Relaxed point defects in BaScAgTe3 (Cmcm)

Each is one defect in a periodic cell, named by the atoms that it adds and removes. Nearby atoms may have rearranged, and its site needn't be the most stable one. Unless it was free, the lattice is the bulk crystal's, which may come from another functional.

Te in place of one Sc atom (Ag8Ba8Sc7Te25, charge -1), relaxed in r2SCAN+rVV10:
48
Lattice="-6.6226 -7.3859 0 4.4151 0 11.1483 -11.0376 7.3859 0" pbc="T T T"
Te -2.647 -2.132 0.394
Te -6.691 -1.965 0.448
Te -11.013 -1.904 0.441
Te -8.349 5.348 0.41
Te -11.05 6.579 0.765
Ba -8.871 -3.576 2.658
Ag -2.355 -0.606 2.711
Ag -15.378 -0.484 2.703
Ba -4.492 -3.67 2.826
Ag -11.029 -0.474 2.773
Ag -6.64 -0.524 2.769
Te -4.442 1.136 2.797
Te -13.223 1.181 2.834
Te -8.81 1.169 2.776
Ba -11.03 3.797 2.772
Ba -6.552 3.799 2.866
Te -6.695 -6.293 2.981
Te -8.839 5.391 5.05
Te -10.975 -1.986 5.075
Te -6.638 -1.999 5.077
Te -2.241 -2.04 5.085
Sc -8.828 0.032 5.553
Sc -4.406 -0.028 5.57
Sc -0.013 -0.075 5.718
Sc -13.217 -0.045 5.651
Te -6.583 1.982 6.033
Te -2.213 2 5.985
Te -4.436 -5.457 6.086
Te -11.048 1.988 6.055
Ba -6.647 -3.74 8.323
Te -4.357 -1.133 8.339
Te -8.764 -1.01 8.311
Ag -2.176 0.587 8.312
Ba -8.802 3.613 8.257
Ba -4.37 3.707 8.281
Te -6.631 6.26 8.325
Te -0.104 -1.214 8.355
Ag 2.123 0.423 8.427
Ag -11.061 0.519 8.427
Ag -6.504 0.579 8.404
Ba -2.248 -4.007 8.514
Te -4.653 -5.33 10.638
Te -2.266 2.037 10.633
Te -10.834 2.089 10.677
Te -6.517 2.142 10.66
Sc -4.419 0.052 11.123
Sc -0.095 0.101 11.115
Sc -8.713 0.193 11.132

Te in place of one Sc atom (Ag8Ba8Sc7Te25, charge -3), loosely relaxed in r2SCAN+rVV10:
48
Lattice="-6.6226 -7.3859 0 4.4151 0 11.1483 -11.0376 7.3859 0" pbc="T T T"
Te -2.829 -2.152 0.392
Te -8.18 5.273 0.439
Te -6.715 -1.98 0.464
Te -10.976 -1.93 0.466
Te -11.03 5.961 0.536
Ag -15.667 -0.474 2.612
Ag -2.065 -0.541 2.611
Ba -8.852 -3.534 2.724
Ag -6.585 -0.522 2.783
Ag -11.068 -0.436 2.78
Te -13.317 1.121 2.771
Te -8.785 1.14 2.772
Te -4.374 1.108 2.796
Ba -4.469 -3.59 2.937
Ba -11.068 3.687 2.882
Ba -6.523 3.785 2.936
Te -6.679 -6 3.04
Te -8.872 5.456 5.002
Te -10.948 -1.945 5.081
Te -6.636 -1.937 5.13
Te -2.205 -1.919 5.06
Sc 0.02 0.097 5.528
Sc -13.224 0.033 5.554
Sc -8.805 0.06 5.56
Sc -4.384 0.054 5.563
Te -4.353 -5.366 6.145
Te -11.024 2.005 6.096
Te -6.602 2.033 6.082
Te -2.286 2.073 6.078
Te -6.661 6.243 8.113
Te -4.388 -1.188 8.319
Te -0.109 -1.126 8.271
Te -8.754 -1.049 8.284
Ba -6.65 -3.798 8.357
Ag -11.086 0.431 8.435
Ag -6.506 0.558 8.421
Ag -2.275 0.569 8.361
Ba -8.855 3.658 8.36
Ba -4.412 3.743 8.405
Ag 2.161 0.425 8.478
Ba -2.199 -3.978 8.572
Te -4.626 -5.34 10.67
Te -10.889 1.975 10.669
Te -2.249 2.003 10.67
Te -6.521 2.085 10.682
Sc -4.41 0.015 11.084
Sc -8.726 0.148 11.086
Sc -0.083 0.078 11.056

Te in place of one Sc atom (Ag8Ba8Sc7Te25, charge -2, atomic moments summing to 0.6 μB), loosely relaxed in r2SCAN+rVV10:
48
Lattice="-6.6226 -7.3859 0 4.4151 0 11.1483 -11.0376 7.3859 0" pbc="T T T"
Te -2.755 -2.131 0.412
Te -10.991 -1.912 0.45
Te -8.245 5.321 0.424
Te -6.703 -1.969 0.457
Te -11.028 6.23 0.63
Ba -8.839 -3.567 2.693
Ag -15.538 -0.472 2.666
Ag -2.215 -0.548 2.662
Ag -11.038 -0.457 2.78
Ag -6.612 -0.527 2.784
Te -13.271 1.134 2.802
Te -4.418 1.129 2.792
Te -8.796 1.158 2.775
Ba -11.065 3.727 2.848
Ba -4.494 -3.652 2.883
Ba -6.546 3.801 2.901
Te -6.689 -6.155 3.014
Te -8.861 5.414 5.033
Te -10.958 -1.971 5.076
Te -6.64 -1.974 5.105
Te -2.233 -1.98 5.077
Sc -8.815 0.045 5.545
Sc -13.228 -0.018 5.599
Sc -4.395 0.008 5.557
Sc 0.004 0.024 5.617
Te -2.258 2.038 6.034
Te -4.386 -5.411 6.126
Te -11.043 1.985 6.07
Te -6.592 2.008 6.057
Te -6.642 6.231 8.209
Ba -6.649 -3.771 8.341
Te -0.104 -1.167 8.312
Te -4.378 -1.147 8.334
Te -8.757 -1.02 8.293
Ag -2.223 0.58 8.341
Ba -8.838 3.629 8.299
Ba -4.381 3.721 8.33
Ag -11.082 0.474 8.437
Ag -6.512 0.587 8.428
Ba -2.216 -3.982 8.549
Ag 2.154 0.42 8.453
Te -4.632 -5.34 10.653
Te -10.86 2.036 10.671
Te -2.256 2.027 10.655
Te -6.513 2.139 10.678
Sc -4.409 0.037 11.099
Sc -0.091 0.093 11.072
Sc -8.709 0.185 11.089

Ag in place of one Te atom (Ag9Ba8Sc8Te23, charge +1), loosely relaxed in r2SCAN+rVV10:
48
Lattice="-6.6226 -7.3859 0 4.4151 0 11.1483 -11.0376 7.3859 0" pbc="T T T"
Sc -17.606 -0.008 0.056
Sc -13.301 -0.008 0.055
Sc -9.055 0.125 0.121
Sc -4.171 0.168 0.119
Te -11.082 -1.992 0.508
Te -2.166 -1.967 0.523
Te -8.836 5.368 0.498
Ag -6.631 -0.851 2.174
Te -6.625 -6.246 2.839
Ba -8.872 -3.585 2.75
Ba -4.413 -3.556 2.762
Ag -15.504 -0.56 2.819
Ag -11.052 -0.513 2.835
Te -8.741 1.014 2.84
Te -13.287 1.099 2.833
Ba -11.014 3.716 2.829
Ba -6.628 3.768 2.828
Ag -2.214 -0.508 2.851
Te -4.513 1.018 2.866
Te -6.596 -1.95 4.959
Te -11.051 -2.037 5.14
Te -2.194 -2.034 5.149
Te -8.863 5.365 5.159
Sc -13.246 -0.069 5.59
Sc -8.814 -0.07 5.63
Sc -4.392 -0.049 5.65
Sc -0.038 -0.024 5.569
Te -10.998 1.913 6.026
Te -2.233 1.989 6.009
Te -4.456 -5.473 6.064
Te -6.603 1.926 6.115
Ba -2.19 -3.967 8.208
Ba -6.644 -3.818 8.31
Ag -2.22 0.531 8.27
Ba -8.829 3.58 8.343
Te -8.786 -1.145 8.397
Ag -10.99 0.496 8.391
Ag -6.51 0.473 8.443
Ag 2.119 0.503 8.45
Ba -4.41 3.595 8.392
Te -6.633 6.287 8.404
Te -4.351 -1.242 8.558
Te -0.06 -1.199 8.585
Te -4.291 -5.285 10.706
Ag -2.188 -1.38 10.684
Te -2.179 1.939 10.693
Te -11.039 2.01 10.703
Te -6.703 2.033 10.712

Ag in place of one Ba atom (Ag9Ba7Sc8Te24, charge -1), relaxed in r2SCAN+rVV10:
48
Lattice="-6.6226 -7.3859 0 4.4151 0 11.1483 -11.0376 7.3859 0" pbc="T T T"
Sc -4.349 -0.064 0.135
Sc -8.878 -0.01 0.081
Sc -13.249 0.078 0.092
Te -6.639 -2.022 0.483
Te -2.174 -2.004 0.522
Te -10.946 -1.942 0.603
Te -9.001 5.514 0.583
Te -6.638 -6.3 2.812
Ba -8.945 -3.662 2.839
Ba -4.43 -3.605 2.829
Ag -6.682 -0.632 2.819
Ag -2.346 -0.48 2.82
Te -4.559 1.139 2.809
Te -13.186 1.181 2.838
Te -8.712 1.206 2.806
Ag -15.345 -0.492 2.927
Ag -10.925 -0.433 2.898
Ba -10.909 3.804 2.909
Te -11.037 -1.984 5.148
Te -6.651 -2.044 5.146
Te -2.195 -2.004 5.131
Te -8.807 5.395 5.189
Sc -8.851 -0.015 5.505
Sc -13.216 -0.056 5.572
Sc -4.46 -0.026 5.58
Sc 0.05 -0.048 5.602
Te -2.231 1.982 5.998
Te -4.389 -5.404 6.056
Te -6.649 1.945 6.068
Te -11.025 1.978 6.106
Ag -2.234 0.418 8.197
Ba -6.611 -3.878 8.289
Ba -4.456 3.538 8.277
Ba -2.196 -3.783 8.368
Te -4.457 -1.179 8.392
Te 0.032 -1.123 8.429
Ag -10.98 0.513 8.443
Ag -6.617 0.533 8.416
Ag 2.248 0.534 8.401
Ba -8.813 3.592 8.377
Te -6.595 6.271 8.402
Te -8.813 -1.169 8.463
Te -2.195 1.766 10.6
Te -4.446 -5.365 10.714
Te -11.03 2.041 10.721
Te -6.601 2.025 10.73
Ag -8.888 -2.96 10.9
Sc -2.262 -7.318 11.143

Ag in place of one Sc atom (Ag9Ba8Sc7Te24, charge -1, atomic moments summing to 0.7 μB), relaxed in r2SCAN+rVV10:
48
Lattice="-6.6226 -7.3859 0 4.4151 0 11.1483 -11.0376 7.3859 0" pbc="T T T"
Ag -0.101 -0.073 0.035
Sc -13.256 0.031 0.016
Te -2.38 -2.061 0.467
Te -11.024 -1.981 0.454
Te -6.662 -1.992 0.471
Te -8.692 5.369 0.469
Ba -11.04 3.913 2.662
Te -6.647 -6.268 2.813
Ba -8.837 -3.618 2.77
Ba -4.444 -3.634 2.794
Ag -15.435 -0.478 2.763
Ag -11.026 -0.537 2.781
Ag -6.674 -0.524 2.791
Ag -2.249 -0.535 2.776
Te -13.203 1.138 2.8
Te -4.45 1.111 2.795
Te -8.852 1.157 2.791
Ba -6.611 3.818 2.789
Te -11.015 -1.994 5.111
Te -6.631 -1.994 5.105
Te -2.213 -2.008 5.107
Te -8.839 5.401 5.085
Sc -0.002 0.014 5.508
Sc -13.241 -0.01 5.635
Sc -8.84 0.012 5.58
Sc -4.406 -0.009 5.564
Te -11.029 2.014 6.03
Te -6.615 1.997 6.03
Te -2.229 1.997 6.032
Te -4.405 -5.398 6.062
Ba -6.631 -3.812 8.346
Te -4.389 -1.157 8.348
Te -8.789 -1.107 8.346
Te -0.035 -1.133 8.343
Ag -6.563 0.531 8.35
Te -6.585 6.28 8.333
Ag -10.983 0.543 8.358
Ag -2.215 0.537 8.36
Ag 2.199 0.485 8.39
Ba -8.801 3.632 8.351
Ba -4.408 3.625 8.373
Ba -2.199 -3.917 8.484
Te -4.563 -5.354 10.678
Te -10.878 2.046 10.678
Te -6.579 1.995 10.674
Te -2.225 1.989 10.681
Sc -4.415 0.001 11.146
Sc 0.003 -0.017 11.124

Ba in place of one Te atom (Ag8Ba9Sc8Te23, charge +2), relaxed in r2SCAN+rVV10:
48
Lattice="-6.6226 -7.3859 0 4.4151 0 11.1483 -11.0376 7.3859 0" pbc="T T T"
Sc -17.612 0.007 0.007
Sc -13.256 -0.006 0.059
Sc -9.061 0.205 0.188
Sc -4.148 0.35 0.174
Te -11.028 -1.979 0.533
Te -2.316 -1.922 0.489
Te -8.852 5.416 0.481
Ag -6.656 -0.815 2.258
Ag -2.212 -0.373 2.742
Te -6.616 -6.169 2.777
Ag -15.511 -0.51 2.804
Te -13.271 1.113 2.812
Ba -11.024 3.766 2.787
Ba -6.647 3.816 2.819
Ag -11.043 -0.505 2.864
Te -8.758 1.069 2.891
Te -4.537 1.088 2.923
Ba -8.931 -3.575 2.982
Ba -4.343 -3.538 3.008
Te -6.587 -1.905 5.074
Te -2.176 -1.897 5.051
Te -8.877 5.401 5.122
Te -11.067 -2.002 5.183
Sc -13.252 -0.088 5.543
Sc -0.049 0.022 5.545
Sc -8.766 -0.037 5.653
Sc -4.432 0.025 5.685
Te -4.521 -5.48 6.012
Te -10.936 1.912 5.951
Te -6.601 1.981 6.135
Te -2.235 2.016 6.068
Ba -2.201 -3.959 7.699
Ba -6.672 -3.776 8.337
Ag -2.242 0.526 8.316
Ag -11.016 0.568 8.346
Ba -8.831 3.625 8.325
Te -8.808 -1.091 8.437
Ag -6.519 0.497 8.445
Ag 2.199 0.567 8.434
Ba -4.407 3.62 8.425
Te -6.624 6.319 8.387
Te -0.008 -1.091 8.493
Te -4.351 -1.224 8.583
Te -4.257 -5.204 10.669
Te -2.187 1.878 10.747
Te -11.034 2.028 10.679
Te -6.711 2.062 10.717
Ba -2.032 -2.583 10.814

Ba in place of one Te atom (Ag8Ba9Sc8Te23, charge +4), relaxed in r2SCAN+rVV10:
48
Lattice="-6.6226 -7.3859 0 4.4151 0 11.1483 -11.0376 7.3859 0" pbc="T T T"
Sc -13.382 0.023 0.012
Ba -6.365 -1.959 0.053
Te -11.105 -2.022 0.45
Te -2.373 -1.892 0.442
Te -8.877 5.404 0.434
Te -8.931 0.963 2.621
Te -4.39 1.023 2.713
Te -6.592 -6.181 2.775
Ag -15.475 -0.515 2.756
Ag -2.081 -0.51 2.77
Te -13.209 1.042 2.77
Ba -6.689 3.723 2.753
Ba -11.032 3.781 2.755
Ag -11.102 -0.708 2.856
Ba -8.986 -3.653 3.037
Ba -4.197 -3.744 3.073
Ag -6.676 -0.074 3.542
Te -6.574 -2.199 5.122
Te -2.136 -1.947 5.094
Te -8.879 5.384 5.07
Te -11.142 -2.108 5.186
Sc -13.274 -0.098 5.547
Sc -0.002 0.018 5.492
Sc -8.909 -0.18 5.674
Sc -4.359 -0.075 5.672
Te -10.963 1.858 5.904
Te -6.638 1.846 5.994
Te -2.257 1.959 6.021
Te -4.462 -5.493 6.068
Ba -2.116 -3.903 7.844
Ba -8.863 3.679 8.174
Ag -6.577 0.446 8.334
Ag -2.275 0.504 8.264
Ba -6.689 -3.847 8.354
Te -8.851 -1.149 8.411
Ag -10.971 0.61 8.367
Ba -4.435 3.567 8.359
Te -6.588 6.331 8.385
Te 0.043 -0.989 8.521
Ag 2.311 0.642 8.53
Te -4.368 -1.25 8.564
Te -6.891 2.135 10.564
Te -4.034 -4.96 10.679
Te -11.097 2.159 10.659
Te -2.203 1.665 10.779
Sc -13.142 0.042 11.133
Sc -4.977 0.249 11.074
Sc 0.585 0.549 11.118

Ba in place of one Te atom (Ag8Ba9Sc8Te23, charge +3, atomic moments summing to 0.4 μB), relaxed in r2SCAN+rVV10:
48
Lattice="-6.6226 -7.3859 0 4.4151 0 11.1483 -11.0376 7.3859 0" pbc="T T T"
Sc -13.315 0.01 0.036
Sc -9.244 0.227 0.114
Sc -3.936 0.465 0.087
Te -11.082 -2.004 0.503
Te -2.345 -1.907 0.473
Te -8.858 5.408 0.464
Ag -6.709 -0.774 2.617
Te -6.605 -6.175 2.773
Ag -15.492 -0.51 2.783
Ag -2.165 -0.417 2.756
Te -8.826 1.009 2.833
Te -4.53 1.008 2.85
Te -13.258 1.103 2.791
Ba -11.038 3.78 2.793
Ba -6.665 3.764 2.814
Ag -11.094 -0.583 2.854
Ba -8.96 -3.619 3.004
Ba -4.299 -3.608 3.065
Te -6.593 -1.987 5.145
Te -2.162 -1.899 5.078
Te -8.874 5.404 5.104
Te -11.093 -2.036 5.181
Sc -13.252 -0.081 5.541
Sc -0.025 0.034 5.512
Sc -8.812 -0.082 5.658
Sc -4.424 0.002 5.683
Te -10.952 1.901 5.935
Te -4.485 -5.475 6.042
Te -2.25 2.007 6.037
Te -6.617 1.935 6.083
Ba -2.159 -3.924 7.764
Ba -6.68 -3.827 8.342
Ag -2.269 0.502 8.255
Ba -8.836 3.654 8.253
Te -8.816 -1.11 8.428
Ag -6.543 0.505 8.419
Ag -10.982 0.588 8.355
Ba -4.413 3.597 8.399
Te -6.596 6.328 8.385
Te 0.045 -1.008 8.488
Ag 2.276 0.621 8.49
Te -4.378 -1.229 8.593
Te -4.131 -5.063 10.67
Te -11.073 2.099 10.665
Te -6.788 2.111 10.67
Te -2.189 1.687 10.777
Ba -1.957 -2.303 10.915
Sc -13.159 0.022 11.143

Ba in place of one Ag atom (Ag7Ba9Sc8Te24, charge +1), loosely relaxed in r2SCAN+rVV10:
48
Lattice="-6.6226 -7.3859 0 4.4151 0 11.1483 -11.0376 7.3859 0" pbc="T T T"
Sc -13.29 -0.007 0.031
Te -6.56 -2.095 0.297
Te -11.059 -2.012 0.446
Te -2.223 -2.023 0.394
Te -8.838 5.378 0.461
Te -6.71 -6.358 2.768
Ba -4.424 -3.753 2.782
Ba -8.664 -3.367 2.799
Ag -11.142 -0.68 2.821
Ag -2.377 -0.679 2.765
Ag -15.466 -0.483 2.769
Ba -6.542 -0.184 2.806
Te -13.232 1.103 2.789
Te -9.238 1.291 2.761
Te -3.999 1.476 2.793
Ba -6.649 3.854 2.779
Ba -11.134 3.981 2.776
Te -2.218 -2.001 5.146
Te -8.824 5.38 5.086
Te -11.05 -2.054 5.161
Te -6.552 -2.116 5.308
Sc 0.044 0.012 5.543
Sc -13.265 -0.029 5.582
Sc -8.982 -0.05 5.739
Sc -4.238 0.018 5.715
Te -6.637 1.891 5.924
Te -4.4 -5.411 6.032
Te -11.068 1.973 6.038
Te -2.146 2.006 6.09
Ba -2.194 -3.82 8.34
Te 0.025 -1.13 8.292
Ag -6.61 0.528 8.298
Ba -8.836 3.567 8.285
Ba -6.588 -3.837 8.424
Te -8.821 -1.16 8.411
Te -4.399 -1.118 8.398
Ag -11.017 0.505 8.353
Ag -2.18 0.535 8.406
Ag 2.244 0.509 8.355
Ba -4.407 3.547 8.372
Te -6.604 6.222 8.353
Te -6.689 1.999 10.623
Te -4.345 -5.402 10.658
Te -11.023 1.966 10.672
Te -2.217 1.895 10.786
Sc 0.167 -0.015 10.973
Sc -13.215 -0.02 11.111
Sc -4.598 0.041 11.069

Ba in place of one Sc atom (Ag8Ba9Sc7Te24, charge -1), loosely relaxed in r2SCAN+rVV10:
48
Lattice="-6.6226 -7.3859 0 4.4151 0 11.1483 -11.0376 7.3859 0" pbc="T T T"
Sc -8.83 0.001 0
Sc -4.459 -0.014 0.034
Te -11.026 -1.962 0.456
Te -6.683 -2.02 0.474
Te -2.465 -2.116 0.575
Te -8.553 5.256 0.551
Ba -8.851 -3.596 2.749
Te -13.248 1.163 2.731
Ba -11.047 3.829 2.744
Ag -2.19 -0.55 2.814
Ag -15.48 -0.474 2.752
Ag -11.063 -0.499 2.768
Ag -6.643 -0.526 2.764
Te -8.833 1.144 2.782
Te -4.412 1.094 2.817
Ba -4.471 -3.626 2.879
Ba -6.562 3.773 2.853
Te -6.658 -6.213 3.07
Te -10.978 -1.989 5.064
Te -6.651 -1.974 5.103
Te -8.863 5.406 5.061
Te -2.215 -2.018 5.157
Sc -13.238 0.032 5.46
Sc -8.848 0.024 5.552
Sc -4.4 -0.023 5.595
Sc -0.011 -0.031 5.682
Te -11.033 2.019 5.987
Te -6.593 1.976 6.043
Te -4.386 -5.405 6.082
Te -2.268 1.987 6.078
Te -6.589 6.216 8.073
Ba -6.695 -3.769 8.284
Te -8.834 -1.094 8.327
Ag -11.055 0.552 8.33
Ba -8.783 3.622 8.266
Ba -2.198 -3.827 8.396
Te 0.001 -1.161 8.411
Te -4.416 -1.142 8.363
Ag -6.607 0.527 8.38
Ag -2.186 0.499 8.374
Ag 2.232 0.475 8.39
Ba -4.393 3.599 8.396
Te -4.692 -5.257 10.595
Te -10.778 2.117 10.57
Te -6.566 2.019 10.673
Te -2.221 1.964 10.689
Ba -13.242 0 11.144
Sc -8.789 0.014 11.111

Sc in place of one Te atom (Ag8Ba8Sc9Te23, charge +1, atomic moments summing to 1.3 μB), relaxed in r2SCAN+rVV10:
48
Lattice="-6.6226 -7.3859 0 4.4151 0 11.1483 -11.0376 7.3859 0" pbc="T T T"
Sc -13.198 -0.147 0.045
Sc -8.907 -0.08 0.055
Sc -4.428 -0.14 0.083
Te -11.034 -2.098 0.55
Te -6.624 -2.185 0.587
Te -2.267 -2.067 0.594
Te -8.777 5.32 0.604
Sc -6.577 -5.178 1.136
Ag -16.304 -0.033 2.741
Ag -1.345 -0.022 2.729
Te -13.55 1.046 2.743
Ag -11.28 -0.512 2.814
Ag -6.504 -0.505 2.834
Te -8.864 0.965 2.831
Te -4.153 0.962 2.834
Ba -11.077 3.705 2.808
Ba -6.59 3.644 2.852
Ba -8.917 -3.488 3.094
Ba -4.298 -3.408 3.104
Te -8.875 5.491 4.935
Te -2.126 -1.839 5.065
Te -11.082 -1.971 5.156
Te -6.616 -1.935 5.223
Sc -13.295 0.001 5.488
Sc -8.835 -0.002 5.65
Sc -4.393 0.026 5.672
Sc 0.031 -0.015 5.685
Te -11.062 1.985 6.014
Te -4.463 -5.382 6.063
Te -6.604 1.991 6.087
Te -2.168 1.998 6.115
Ba -2.198 -3.787 8.227
Te -6.643 6.114 8.179
Ag -11.137 0.431 8.281
Ag 2.289 0.461 8.334
Ba -8.839 3.533 8.322
Ba -6.648 -3.806 8.444
Te -4.395 -1.155 8.432
Te 0.044 -1.155 8.416
Te -8.857 -1.143 8.409
Ag -6.617 0.478 8.39
Ag -2.162 0.484 8.405
Ba -4.402 3.516 8.504
Te -10.972 1.898 10.61
Te -4.453 -5.49 10.676
Te -6.64 1.9 10.747
Te -2.198 1.829 10.797
Sc -6.617 6.951 10.938

Sc in place of one Te atom (Ag8Ba8Sc9Te23, charge +3), relaxed in r2SCAN+rVV10:
48
Lattice="-6.6226 -7.3859 0 4.4151 0 11.1483 -11.0376 7.3859 0" pbc="T T T"
Sc -13.364 0.027 0.072
Sc -3.853 0.273 0.238
Sc -9.337 0.127 0.31
Te -8.822 5.355 0.5
Te -11.194 -2.034 0.56
Te -2.091 -1.93 0.563
Ag -6.663 -0.873 2.09
Te -6.62 -6.199 2.746
Ba -8.87 -3.54 2.819
Ba -4.391 -3.53 2.814
Ag -15.516 -0.546 2.809
Te -13.295 1.109 2.831
Ag -11.072 -0.516 2.883
Ag -2.227 -0.447 2.888
Te -8.733 0.99 2.913
Te -4.544 1.064 2.862
Ba -11.007 3.707 2.866
Ba -6.682 3.788 2.915
Te -6.567 -1.93 5.021
Te -11.056 -2.037 5.171
Te -2.188 -1.945 5.182
Te -8.914 5.423 5.173
Sc -0.033 0.08 5.377
Sc -4.432 0.024 5.549
Sc -13.238 -0.07 5.554
Sc -8.794 -0.091 5.696
Te -4.486 -5.472 6.036
Te -10.96 1.889 6.014
Te -2.247 2.062 5.968
Te -6.591 1.933 6.142
Ba -2.157 -4.053 8.007
Ag -2.213 0.378 8.008
Ba -6.657 -3.854 8.271
Ba -8.818 3.573 8.311
Te -8.765 -1.143 8.441
Ag -10.975 0.5 8.411
Ba -4.419 3.605 8.408
Te -6.646 6.312 8.383
Ag -6.497 0.485 8.462
Ag 2.146 0.574 8.463
Te -4.352 -1.284 8.731
Te -0.014 -1.195 8.732
Sc -2.17 -1.198 10.511
Te -4.178 -5.146 10.68
Te -2.191 1.626 10.664
Te -11.057 2.09 10.675
Te -6.752 2.08 10.716
Sc -13.103 -0.002 11.129

Sc in place of one Te atom (Ag8Ba8Sc9Te23, charge +5), loosely relaxed in r2SCAN+rVV10:
48
Lattice="-6.6226 -7.3859 0 4.4151 0 11.1483 -11.0376 7.3859 0" pbc="T T T"
Sc -4.568 0.044 0.018
Te -11.135 -2.064 0.401
Te -6.726 -1.97 0.5
Te -2.28 -1.959 0.469
Te -8.936 5.401 0.512
Sc -15.822 -0.064 2.431
Ba -6.614 3.358 2.561
Ba -11.151 3.681 2.633
Ag -11.126 -0.577 2.661
Ag -1.885 -0.493 2.747
Te -13.4 1.216 2.745
Ba -8.898 -3.518 2.816
Ag -6.657 -0.426 2.805
Te -4.255 0.983 2.787
Te -8.979 1.053 2.781
Ba -4.484 -3.268 2.865
Ag -13.467 -1.309 3.922
Te -9.307 5.554 4.713
Te -6.739 -1.906 5.135
Te -2.214 -1.88 5.081
Te -11.081 -1.889 5.15
Sc -8.83 0.108 5.558
Sc -4.538 0.073 5.636
Sc -13.155 0.573 5.816
Te -4.629 -5.312 5.867
Sc -0.205 0.029 5.884
Te -2.261 2.042 5.976
Te -6.701 2.124 5.992
Te -10.998 2.236 6.177
Te -6.721 6.295 8.104
Ag 2.146 0.65 8.214
Ba -6.757 -3.704 8.339
Te -4.516 -1.059 8.341
Te -9.014 -1.006 8.326
Ag -2.238 0.498 8.273
Ag -6.746 0.56 8.27
Ba -4.483 3.568 8.323
Te -0.003 -1.112 8.442
Ba -2.313 -3.655 8.468
Ag -11.221 0.69 8.513
Ba -8.847 3.575 8.483
Te -2.312 1.945 10.595
Te -4.493 -5.436 10.671
Sc 4.101 -0.12 10.71
Te -6.694 1.947 10.656
Sc -8.753 -0.073 11.016
Sc -4.49 -0.029 11.131
Te -11.407 1.815 11.086

Sc in place of one Te atom (Ag8Ba8Sc9Te23, charge +2, atomic moments summing to 0.7 μB), loosely relaxed in r2SCAN+rVV10:
48
Lattice="-6.6226 -7.3859 0 4.4151 0 11.1483 -11.0376 7.3859 0" pbc="T T T"
Sc -13.34 0.034 0.068
Sc -3.99 0.266 0.218
Sc -9.214 0.14 0.269
Te -8.828 5.378 0.492
Te -11.165 -2.007 0.55
Te -2.119 -1.923 0.554
Ag -6.626 -0.904 2.148
Te -6.615 -6.197 2.768
Ba -8.869 -3.539 2.806
Ba -4.396 -3.519 2.804
Ag -15.516 -0.548 2.813
Te -13.295 1.114 2.839
Ba -11.005 3.717 2.839
Ag -11.057 -0.5 2.875
Ag -2.229 -0.43 2.865
Te -8.726 1.009 2.918
Te -4.537 1.082 2.893
Ba -6.67 3.794 2.869
Te -6.567 -1.944 5.049
Te -11.058 -2.038 5.168
Te -2.191 -1.959 5.151
Te -8.903 5.404 5.165
Sc -0.041 0.06 5.405
Sc -13.241 -0.082 5.558
Sc -4.427 0.013 5.581
Sc -8.79 -0.087 5.677
Te -4.492 -5.483 6.043
Te -10.963 1.891 6.012
Te -2.24 2.063 5.985
Te -6.596 1.938 6.149
Ba -2.177 -4.04 7.996
Ag -2.207 0.379 8.029
Ba -6.662 -3.852 8.318
Ba -8.812 3.579 8.323
Te -8.776 -1.137 8.436
Ag -10.982 0.509 8.411
Ba -4.407 3.599 8.425
Te -6.64 6.31 8.385
Ag -6.497 0.481 8.473
Ag 2.143 0.561 8.482
Te -4.356 -1.282 8.673
Te -0.014 -1.205 8.675
Sc -2.163 -1.304 10.547
Te -2.198 1.667 10.643
Te -4.187 -5.15 10.681
Te -11.064 2.089 10.679
Te -6.749 2.077 10.718
Sc -13.149 0.013 11.141

Sc in place of one Te atom (Ag8Ba8Sc9Te23, charge +4, atomic moments summing to 0.5 μB), loosely relaxed in r2SCAN+rVV10:
48
Lattice="-6.6226 -7.3859 0 4.4151 0 11.1483 -11.0376 7.3859 0" pbc="T T T"
Te -11.153 -2.062 0.403
Te -6.752 -1.972 0.472
Te -2.291 -1.919 0.506
Te -8.917 5.436 0.59
Sc -15.948 -0.047 2.58
Ba -6.524 3.288 2.582
Ag -11.131 -0.563 2.658
Ag -1.366 -0.315 2.712
Ba -11.168 3.7 2.665
Ba -8.896 -3.589 2.788
Ba -4.472 -3.241 2.825
Ag -6.661 -0.427 2.786
Te -4.187 0.876 2.757
Te -8.979 1.06 2.775
Te -13.441 1.227 2.754
Ag -13.487 -1.328 3.836
Te -9.235 5.49 4.838
Te -2.222 -1.841 4.998
Te -11.108 -1.926 5.124
Te -6.767 -1.918 5.117
Sc -8.865 0.082 5.559
Sc -4.551 0.075 5.599
Te -4.613 -5.337 5.834
Sc -0.225 0.042 5.792
Sc -13.164 0.47 5.829
Te -6.727 2.102 5.996
Te -2.304 2.06 5.986
Te -11.034 2.198 6.168
Ag 2.135 0.654 8.212
Te -6.736 6.302 8.204
Ba -6.778 -3.713 8.323
Te -4.535 -1.067 8.311
Te -9.022 -1.023 8.343
Ag -2.259 0.499 8.258
Ag -6.763 0.561 8.285
Ba -2.323 -3.657 8.415
Te -0.025 -1.099 8.395
Ba -4.511 3.583 8.353
Ag -11.225 0.684 8.521
Ba -8.889 3.59 8.517
Te -4.518 -5.396 10.64
Te -2.33 1.937 10.594
Te -6.713 1.949 10.674
Sc 4.12 -0.051 10.847
Sc -8.814 -0.056 11.05
Te -11.34 1.881 11.027
Sc -4.519 -0.042 11.118
Sc -0.149 0.033 11.13
